Relaxed surfaces of SmFeO3 (Pnma)

Miller indices refer to the conventional cell with roughly a = 5.6 Å, b = 7.7 Å, c = 5.4 Å. A slab's termination, or an adsorbate's site, needn't be the most stable one. Unless it was free, the lattice is the bulk crystal's, which may come from another functional.

A (100) slab (8 Fe, 24 O and 8 Sm atoms), relaxed in r2SCAN+U:
40
Lattice="5.384 0 0 0 7.7159 0 0 0 26.1631" pbc="T T F"
O 3.617 3.996 7.98
O 3.617 7.578 7.98
Sm 2.845 1.929 8.648
O 0.514 5.787 8.601
O 5.095 1.929 8.943
Fe 5.261 3.985 8.936
Fe 5.261 7.589 8.936
Sm 2.725 5.787 9.089
O 1.592 0.371 9.968
O 1.592 3.487 9.968
O 4.347 4.26 10.617
O 4.347 7.314 10.617
Sm 0.153 1.929 11.287
O 2.162 5.787 11.468
Fe 2.683 3.891 11.641
Fe 2.683 7.683 11.641
O 3.221 1.929 11.722
Sm 5.323 5.787 12.105
O 1.092 0.389 12.803
O 1.092 3.47 12.803
O 3.784 4.247 13.361
O 3.784 7.327 13.361
Sm 2.631 1.929 14.058
O 0.529 5.787 14.441
Fe 5.375 0.033 14.522
Fe 5.375 3.825 14.522
O 4.854 1.929 14.695
Sm 2.845 5.787 14.876
O 1.655 0.402 15.546
O 1.655 3.456 15.546
O 4.284 4.229 16.195
O 4.284 7.345 16.195
Sm 0.033 1.929 17.074
Fe 2.569 0.127 17.227
Fe 2.569 3.731 17.227
O 2.403 5.787 17.22
Sm 0.153 5.787 17.516
O 3.206 1.929 17.563
O 0.925 0.138 18.183
O 0.925 3.72 18.183

A (121) slab (16 Fe, 48 O and 16 Sm atoms), relaxed in r2SCAN+U:
80
Lattice="7.7872 0 0 -0.3423 10.9571 0 0 0 26.0485" pbc="T T F"
O 7.726 1.783 7.954
O 3.772 3.569 8.005
O 0.07 7.259 8.044
O 3.647 9.067 7.994
O 5.888 5.248 8.432
Sm 1.85 2.789 8.847
Sm 5.874 2.857 8.768
Fe 3.721 10.657 8.933
Fe 0.155 0.173 8.954
O 2.191 0.449 8.993
Fe 4.033 5.217 8.957
Fe -0.088 5.632 9.008
Sm 5.939 8.164 9.014
O 5.77 10.471 8.999
Sm 2.008 7.959 9.073
O 1.963 5.416 9.259
O 4.101 7.007 9.888
O 7.595 3.832 9.992
O 0.311 9.338 9.976
O 4.567 1.466 10.059
O 4.365 4.303 10.638
O 7.199 6.656 10.551
O 3.459 9.77 10.643
O 7.743 1.027 10.682
O 2.138 2.666 11.122
Sm 2.031 0.128 11.437
Sm 5.806 0.06 11.512
O 1.936 7.57 11.573
Fe 3.87 8.095 11.637
Fe 0.006 8.194 11.619
O 5.803 8.699 11.627
Fe 4.089 2.632 11.664
Fe 0.203 2.723 11.676
Sm 2.372 5.281 11.706
Sm 6.112 5.2 11.921
O 6.044 2.702 12.194
O 3.787 0.984 12.735
O 0.452 4.432 12.672
O 4.343 6.471 12.729
O 0.482 9.697 12.834
O 3.582 3.842 13.215
O 0.62 1.597 13.313
O 7.509 7.067 13.32
O 3.613 9.107 13.376
O 5.808 10.837 13.855
Sm 5.74 8.338 14.127
Sm 1.693 8.258 14.342
O 6.049 4.84 14.421
Fe 4.059 5.345 14.43
Fe 0.195 5.444 14.412
Fe 3.862 10.815 14.372
Fe -0.025 10.907 14.384
Sm 6.388 2.521 14.537
O 2.129 5.969 14.475
Sm 2.376 2.454 14.612
O 1.927 10.873 14.926
O 4.451 1.555 15.366
O 0.606 3.768 15.406
O 7.487 9.236 15.41
O 4.653 6.883 15.497
O 7.627 1.116 15.989
O 3.754 4.201 16.073
O 4.257 9.706 16.057
O -0.036 6.532 16.161
O 2.102 8.122 16.789
O 6.082 3.068 17.049
Sm 5.913 5.375 17.034
Sm 2.057 5.579 16.976
Fe 4.152 7.906 17.041
O 2.216 2.132 17.055
Fe 4.252 2.408 17.095
Fe 0.343 2.882 17.116
Fe 0.032 8.321 17.091
Sm 2.215 10.75 17.202
Sm 5.978 10.681 17.281
O 5.964 8.291 17.617
O 3.995 6.28 18.004
O 0.293 9.969 18.043
O 4.468 0.799 18.094
O 0.417 4.472 18.054

A (001) slab (8 Fe, 24 O and 8 Sm atoms), relaxed in r2SCAN+U:
40
Lattice="5.6261 0 0 0 7.7159 0 0 0 25.6893" pbc="T T F"
O 0.957 4.006 7.954
O 0.957 7.567 7.955
O 2.739 1.929 8.462
Sm 5.456 5.786 8.746
Fe 2.647 0.033 8.849
Sm 0.332 1.928 8.845
Fe 2.647 3.825 8.848
O 3.094 5.787 9.037
O 4.465 0.355 9.889
O 4.464 3.503 9.889
O 1.716 0.349 10.522
O 1.715 3.509 10.521
O 0.241 5.787 10.941
Sm 3.206 1.929 11.371
Fe 0.001 3.864 11.514
Sm 2.535 5.787 11.527
Fe 0.001 7.709 11.514
O 5.48 1.929 12.027
O 3.989 4.299 12.583
O 3.989 7.275 12.583
O 1.176 4.299 13.106
O 1.176 7.274 13.107
O 2.667 1.929 13.662
Fe 2.815 3.864 14.175
Sm 5.348 5.787 14.162
Fe 2.815 7.709 14.175
Sm 0.393 1.929 14.318
O 3.055 5.787 14.748
O 4.528 0.349 15.168
O 4.529 3.509 15.168
O 1.651 0.355 15.8
O 1.652 3.503 15.8
O 0.281 5.787 16.652
Fe 5.46 0.033 16.841
Sm 3.145 1.93 16.844
Fe 5.46 3.825 16.841
Sm 2.643 5.788 16.943
O 5.552 1.929 17.228
O 3.77 4.007 17.734
O 3.77 7.568 17.735

A (120) slab (16 Fe, 48 O and 16 Sm atoms), relaxed in r2SCAN+U:
80
Lattice="5.384 0 0 0 13.6436 0 0 0 27.8463" pbc="T T F"
O 0.838 1.031 7.818
O 4.317 8.101 7.974
Sm 0.049 12.652 8.278
O 1.387 10.673 8.445
Fe 0.06 2.53 8.549
O 2.181 6.11 8.511
O 3.255 12.897 8.524
Fe 0.06 9.389 8.629
Sm 5.368 6.177 8.657
O 4.386 4.071 8.832
O 1.574 3.201 9.444
O 4.219 10.428 9.625
Sm 2.526 1.05 9.765
Fe 2.707 4.789 9.761
Fe 2.625 11.569 9.833
O 0.634 8.121 9.943
Sm 2.889 8.293 9.937
O 4.76 1.559 10.079
O 1.027 12.807 10.271
O 3.884 6.355 10.592
O 1.103 5.515 10.95
O 3.735 12.75 11.245
O 2.104 10.313 11.326
Sm 0.084 3.469 11.434
Fe 5.322 0.296 11.602
O 3.22 3.832 11.593
Fe 0.047 7.108 11.602
Sm 5.254 10.803 11.778
O 1.589 1.421 11.86
O 4.282 8.7 12.132
O 1.602 7.792 12.58
O 4.311 1.454 12.831
Sm 2.63 5.705 12.893
Fe 2.644 9.406 13.044
O 0.495 12.68 13.045
Fe 2.708 2.592 13.092
O 4.866 6.135 13.245
Sm 2.74 13.098 13.315
O 1.116 3.758 13.479
O 3.721 11.01 13.774
O 1.029 10.146 14.072
O 3.808 3.754 14.367
Sm 0.048 8.059 14.532
O 2.174 1.377 14.602
Fe 0.016 4.921 14.755
O 3.187 8.476 14.801
Fe 5.336 11.75 14.802
Sm 5.322 1.807 14.953
O 1.619 6.058 15.015
O 4.294 13.365 15.266
O 1.59 12.456 15.715
O 4.281 6.091 15.987
Sm 2.562 10.353 16.068
Fe 2.739 0.405 16.245
Fe 2.63 7.217 16.245
O 0.528 3.681 16.253
Sm 2.776 4.044 16.412
O 4.796 10.843 16.52
O 1.043 8.406 16.601
O 3.795 1.997 16.897
O 1.191 1.157 17.254
O 3.719 8.349 17.575
O 2.068 5.954 17.768
Sm 0.197 12.863 17.909
O 3.326 13.035 17.903
Fe 5.317 9.588 18.013
Fe 0.015 2.724 18.085
Sm 5.218 6.462 18.081
O 1.527 10.729 18.222
O 4.266 4.311 18.403
O 1.694 3.442 19.015
Sm 2.676 1.336 19.189
Fe 2.752 11.767 19.217
O 4.872 1.403 19.336
Fe 2.752 4.982 19.298
O 0.563 8.259 19.323
O 4.079 10.483 19.401
Sm 2.741 8.504 19.568
O 1.625 13.056 19.872
O 3.53 6.482 20.028
